Relaxed structures: I4/mmm Sr2ZnN2(001) on R-3m YOF(01-12)

5 cells of Sr2ZnN2(001) on 3 of YOF(01-12), with [010] along [2-1-10]; the film is strained by +3.8% and −1.4% in the plane and −0.4% along its normal. The learned potential PET-MAD placed the film on the substrate, for up to three pairs of terminations. DFT then relaxed up to 6 Å on each side of the interface, with the rest of the substrate held and the rest of the film rigid, and the same atoms of each slab alone.

The interface (36 F, 40 N, 36 O, 40 Sr, 36 Y and 20 Zn atoms), relaxed in r2SCAN+rVV10:
208
Lattice="3.786 0 0 0 19.9408 0 0 0 57.6" pbc="T T F"
F 1.893 1.251 7.258
F 1.893 7.898 7.258
F 1.893 14.545 7.258
O 0.002 4.604 7.4
O 0.002 11.251 7.4
O 0.002 17.898 7.4
Y 0.003 2.542 8.146
Y 0.003 9.189 8.146
Y 0.003 15.836 8.146
Y 1.894 5.513 8.162
Y 1.894 12.16 8.162
Y 1.894 18.807 8.162
F 0 0.275 8.877
F 0 6.922 8.877
F 0 13.569 8.877
O 1.895 3.366 8.987
O 1.895 10.013 8.987
O 1.895 16.66 8.987
O 1.894 5.735 10.416
O 1.894 12.382 10.416
O 1.894 19.029 10.416
F 0.003 2.275 10.5
F 0.003 8.922 10.5
F 0.003 15.569 10.5
Y 1.893 3.607 11.204
Y 1.893 10.254 11.204
Y 1.893 16.901 11.204
Y 0 6.622 11.278
Y 0 13.269 11.278
Y 0 19.916 11.278
F 1.894 1.315 11.973
O 0 4.492 12.05
F 1.894 7.962 11.973
O 0 11.139 12.05
F 1.894 14.609 11.973
O 0 17.786 12.05
O 0 0.181 13.547
O 0 6.828 13.547
O 0 13.475 13.547
F 1.893 3.334 13.606
F 1.893 9.981 13.606
F 1.893 16.628 13.606
Y 0 4.681 14.294
Y 0 11.328 14.294
Y 0 17.975 14.294
Y 1.893 1.065 14.396
Y 1.893 7.712 14.396
Y 1.893 14.359 14.396
F 0 2.412 15.084
O 1.893 5.565 15.144
F 0 9.059 15.084
O 1.893 12.212 15.144
F 0 15.706 15.084
O 1.893 18.859 15.144
O 1.893 1.259 16.643
O 1.893 7.906 16.643
O 1.893 14.553 16.643
F 0 4.412 16.703
F 0 11.059 16.703
F 0 17.706 16.703
Y 1.893 5.76 17.391
Y 1.893 12.406 17.391
Y 1.893 19.053 17.391
Y 0 2.143 17.493
Y 0 8.79 17.493
Y 0 15.437 17.493
F 1.893 3.49 18.181
O 0 6.644 18.24
F 1.893 10.137 18.181
O 0 13.291 18.24
F 1.893 16.784 18.181
O 0 19.938 18.24
O 0 8.958 19.735
O 0.003 15.63 19.697
O 0.008 2.351 19.815
F 1.887 12.132 19.768
F 1.896 18.825 19.813
F 1.899 5.487 19.853
Y 0.001 13.469 20.431
Y 0.007 0.24 20.498
Y 1.891 9.84 20.545
Y 1.898 16.514 20.494
Y 0.003 6.809 20.558
Y 1.906 3.278 20.796
F 3.77 11.206 21.212
O 1.896 14.367 21.242
F 0.003 17.826 21.231
O 1.902 1.083 21.436
F 0.012 4.571 21.374
O 1.899 7.75 21.379
O 1.9 16.675 22.702
O 1.864 10.164 22.764
F 0.029 13.204 22.758
F 0.038 19.697 22.95
F 0.032 6.708 22.995
O 1.91 3.369 23.155
Y 1.855 14.54 23.439
Y 0.023 17.441 23.529
Y 1.86 1.194 23.645
Y 1.832 8.026 23.614
Y 3.785 11.023 23.555
O 3.73 15.359 24.296
Y 0.183 4.125 24.387
F 2.011 12.406 24.369
O 3.682 9.059 24.451
O 3.747 1.884 24.584
F 2.074 5.828 24.616
F 2.043 18.515 24.612
N 0.579 4.143 26.669
Sr 3.174 14.109 26.768
Sr 3.124 1.768 26.93
Sr 2.704 6.259 26.926
Sr 2.841 9.994 26.87
Sr 2.835 17.956 26.978
N 0.821 11.921 27.094
N 1.152 0.01 27.228
N 0.887 8.017 27.222
N 1.171 15.991 27.183
Zn 0.832 4.096 28.549
Zn 0.942 11.999 28.904
Zn 1.058 0.036 29.026
Zn 0.954 8.058 29.016
Zn 1.069 16.016 28.987
N 0.978 4.067 30.38
N 1.009 12.045 30.741
N 0.976 0.123 30.823
N 0.983 8.026 30.823
N 0.989 16.055 30.798
Sr 2.871 2.073 30.883
Sr 2.869 6.088 30.886
Sr 2.878 10.078 30.935
Sr 2.886 14.016 30.918
Sr 2.902 18.001 30.969
Sr 0.989 0.082 33.257
Sr 0.989 4.07 33.257
Sr 0.989 8.059 33.257
Sr 0.989 12.047 33.257
Sr 0.989 16.035 33.257
N 2.882 2.077 33.446
N 2.882 6.065 33.446
N 2.882 10.053 33.446
N 2.882 14.041 33.446
N 2.882 18.029 33.446
Zn 2.882 2.076 35.273
Zn 2.882 6.064 35.273
Zn 2.882 10.053 35.273
Zn 2.882 14.041 35.273
Zn 2.882 18.029 35.273
N 2.882 2.077 37.1
N 2.882 6.065 37.1
N 2.882 10.053 37.1
N 2.882 14.041 37.1
N 2.882 18.029 37.1
Sr 0.989 0.082 37.289
Sr 0.989 4.07 37.289
Sr 0.989 8.058 37.289
Sr 0.989 12.047 37.289
Sr 0.989 16.035 37.289
Sr 2.882 2.076 39.623
Sr 2.882 6.064 39.623
Sr 2.882 10.053 39.623
Sr 2.882 14.041 39.623
Sr 2.882 18.029 39.623
N 0.989 0.083 39.811
N 0.989 4.071 39.811
N 0.989 8.059 39.811
N 0.989 12.047 39.811
N 0.989 16.035 39.811
Zn 0.989 0.082 41.638
Zn 0.989 4.07 41.638
Zn 0.989 8.059 41.638
Zn 0.989 12.047 41.638
Zn 0.989 16.035 41.638
N 0.989 0.083 43.465
N 0.989 4.071 43.465
N 0.989 8.059 43.465
N 0.989 12.047 43.465
N 0.989 16.035 43.465
Sr 2.882 2.076 43.654
Sr 2.882 6.064 43.654
Sr 2.882 10.053 43.654
Sr 2.882 14.041 43.654
Sr 2.882 18.029 43.654
Sr 0.984 0.082 45.98
Sr 0.984 4.07 45.98
Sr 0.984 8.058 45.98
Sr 0.984 12.046 45.98
Sr 0.984 16.035 45.98
N 2.881 2.077 46.158
N 2.881 6.065 46.158
N 2.881 10.053 46.158
N 2.881 14.041 46.158
N 2.881 18.029 46.158
Zn 2.884 2.078 47.981
Zn 2.884 6.066 47.981
Zn 2.884 10.054 47.981
Zn 2.884 14.042 47.981
Zn 2.884 18.03 47.981
N 2.886 2.077 49.802
N 2.886 6.066 49.802
N 2.886 10.054 49.802
N 2.886 14.042 49.802
N 2.886 18.03 49.802
Sr 0.995 0.084 50.073
Sr 0.995 4.073 50.073
Sr 0.995 8.061 50.073
Sr 0.995 12.049 50.073
Sr 0.995 16.037 50.073

The strained slab of I4/mmm Sr2ZnN2(001) alone (40 N, 40 Sr and 20 Zn atoms), relaxed in r2SCAN+rVV10:
100
Lattice="3.786 0 0 0 19.9408 0 0 0 38.4" pbc="T T F"
Sr 3.09 2.161 7.627
Sr 3.09 6.149 7.627
Sr 3.091 10.137 7.627
Sr 3.091 14.125 7.627
Sr 3.09 18.113 7.627
N 1.195 0.163 7.842
N 1.195 4.151 7.841
N 1.196 8.139 7.842
N 1.195 12.127 7.842
N 1.194 16.116 7.842
Zn 1.196 0.165 9.665
Zn 1.197 4.153 9.665
Zn 1.197 8.141 9.665
Zn 1.197 12.129 9.665
Zn 1.196 16.117 9.665
N 1.197 0.166 11.486
N 1.197 4.154 11.486
N 1.197 8.142 11.486
N 1.197 12.13 11.486
N 1.197 16.118 11.486
Sr 3.091 2.158 11.68
Sr 3.091 6.147 11.68
Sr 3.091 10.135 11.68
Sr 3.091 14.123 11.68
Sr 3.091 18.111 11.68
Sr 1.198 0.164 14
Sr 1.198 4.152 14
Sr 1.198 8.14 14
Sr 1.198 12.129 14
Sr 1.198 16.117 14
N 3.091 2.159 14.189
N 3.091 6.147 14.189
N 3.091 10.135 14.189
N 3.091 14.123 14.189
N 3.091 18.111 14.189
Zn 3.091 2.158 16.016
Zn 3.091 6.146 16.016
Zn 3.091 10.135 16.016
Zn 3.091 14.123 16.016
Zn 3.091 18.111 16.016
N 3.091 2.159 17.843
N 3.091 6.147 17.843
N 3.091 10.135 17.843
N 3.091 14.123 17.843
N 3.091 18.111 17.843
Sr 1.198 0.164 18.032
Sr 1.198 4.152 18.032
Sr 1.198 8.14 18.032
Sr 1.198 12.129 18.032
Sr 1.198 16.117 18.032
Sr 3.091 2.158 20.365
Sr 3.091 6.146 20.365
Sr 3.091 10.135 20.365
Sr 3.091 14.123 20.365
Sr 3.091 18.111 20.365
N 1.198 0.165 20.554
N 1.198 4.153 20.554
N 1.198 8.141 20.554
N 1.198 12.129 20.554
N 1.198 16.117 20.554
Zn 1.198 0.164 22.381
Zn 1.198 4.152 22.381
Zn 1.198 8.14 22.381
Zn 1.198 12.129 22.381
Zn 1.198 16.117 22.381
N 1.198 0.165 24.208
N 1.198 4.153 24.208
N 1.198 8.141 24.208
N 1.198 12.129 24.208
N 1.198 16.117 24.208
Sr 3.091 2.158 24.397
Sr 3.091 6.146 24.397
Sr 3.091 10.134 24.397
Sr 3.091 14.123 24.397
Sr 3.091 18.111 24.397
Sr 1.193 0.164 26.723
Sr 1.193 4.152 26.723
Sr 1.193 8.14 26.723
Sr 1.193 12.129 26.723
Sr 1.193 16.117 26.723
N 3.09 2.159 26.9
N 3.09 6.147 26.9
N 3.09 10.135 26.9
N 3.09 14.123 26.9
N 3.09 18.111 26.9
Zn 3.093 2.16 28.724
Zn 3.093 6.148 28.724
Zn 3.093 10.136 28.724
Zn 3.093 14.124 28.724
Zn 3.093 18.112 28.724
N 3.095 2.159 30.545
N 3.095 6.148 30.545
N 3.095 10.136 30.545
N 3.095 14.124 30.545
N 3.095 18.112 30.545
Sr 1.204 0.166 30.816
Sr 1.204 4.155 30.816
Sr 1.204 8.143 30.816
Sr 1.204 12.131 30.816
Sr 1.204 16.119 30.816
